Relaxed surfaces of CeO2 (Fm-3m)

Miller indices refer to the conventional cell with roughly a = 5.4 Å. A slab's termination, or an adsorbate's site, needn't be the most stable one. Unless it was free, the lattice is the bulk crystal's, which may come from another functional.

A (111) slab (5 Ce and 10 O atoms), relaxed in r2SCAN:
15
Lattice="3.8449 0 0 -1.9225 3.3298 0 0 0 29.7072" pbc="T T F"
O 1.922 1.11 7.839
Ce 0 0 8.598
O 0 2.22 9.388
O 0 0 10.914
Ce 0 2.22 11.712
O 1.922 1.11 12.496
O 0 2.22 14.07
Ce 1.922 1.11 14.854
O 0 0 15.637
O 1.922 1.11 17.212
Ce 0 0 17.995
O 0 2.22 18.793
O 0 0 20.319
Ce 0 2.22 21.11
O 1.922 1.11 21.868

A (110) slab (16 Ce and 32 O atoms), relaxed in r2SCAN:
48
Lattice="3.8449 0 0 0 10.8751 0 0 0 30.9597" pbc="T T F"
O 1.922 4.097 7.897
O 1.922 6.778 7.897
Ce 0 5.438 8.041
O 0 1.499 9.686
O 0 9.376 9.686
Ce 1.922 2.737 9.756
O 0 4.139 9.795
O 0 6.736 9.795
Ce 1.922 8.138 9.756
Ce 0 0 11.471
O 1.922 1.348 11.583
O 1.922 9.527 11.583
O 1.922 4.066 11.676
Ce 0 5.438 11.745
O 1.922 6.809 11.676
O 0 1.36 13.511
O 0 9.515 13.511
Ce 1.922 2.69 13.561
O 0 4.075 13.605
O 0 6.8 13.605
Ce 1.922 8.185 13.561
Ce 0 0 15.418
O 1.922 1.359 15.444
O 1.922 9.516 15.444
O 1.922 4.079 15.516
Ce 0 5.438 15.542
O 1.922 6.796 15.516
O 0 1.362 17.355
Ce 1.922 2.748 17.398
O 0 4.077 17.449
O 0 6.798 17.449
Ce 1.922 8.127 17.398
O 0 9.513 17.355
Ce 0 0 19.215
O 1.922 1.372 19.283
O 1.922 9.503 19.283
O 1.922 4.089 19.377
O 1.922 6.786 19.377
Ce 0 5.438 19.488
O 0 1.298 21.164
Ce 1.922 2.701 21.204
Ce 1.922 8.174 21.204
O 0 9.577 21.164
O 0 3.939 21.274
O 0 6.936 21.274
Ce 0 0 22.918
O 1.922 1.34 23.063
O 1.922 9.535 23.063

A (331) slab (10 Ce and 20 O atoms), relaxed in r2SCAN:
30
Lattice="3.8449 0 0 1.9225 8.3798 0 0 0 27.4309" pbc="T T F"
O 1.922 1.489 7.852
Ce 3.845 0.135 8.268
O 3.845 7.276 8.389
O 3.845 4.323 9.075
Ce 1.922 3.112 9.402
O 3.845 1.73 9.741
O 1.922 7.507 10.248
Ce 3.845 6.153 10.47
O 1.922 4.89 10.888
O 1.922 2.238 11.552
Ce 3.845 0.87 11.891
O 3.845 7.938 12.136
O 3.845 5.287 12.768
Ce 1.922 4 13.107
O 3.845 2.65 13.418
O 1.922 8.376 14.013
Ce 3.845 7.026 14.324
O 1.922 5.74 14.663
O 1.922 3.088 15.295
Ce 3.845 1.777 15.54
O 1.922 0.408 15.879
O 3.845 6.136 16.542
Ce 1.922 4.873 16.961
O 3.845 3.519 17.183
O 3.845 0.916 17.69
Ce 3.845 7.915 18.029
O 1.922 6.703 18.356
O 1.922 3.75 19.042
Ce 3.845 2.511 19.163
O 1.922 1.158 19.579
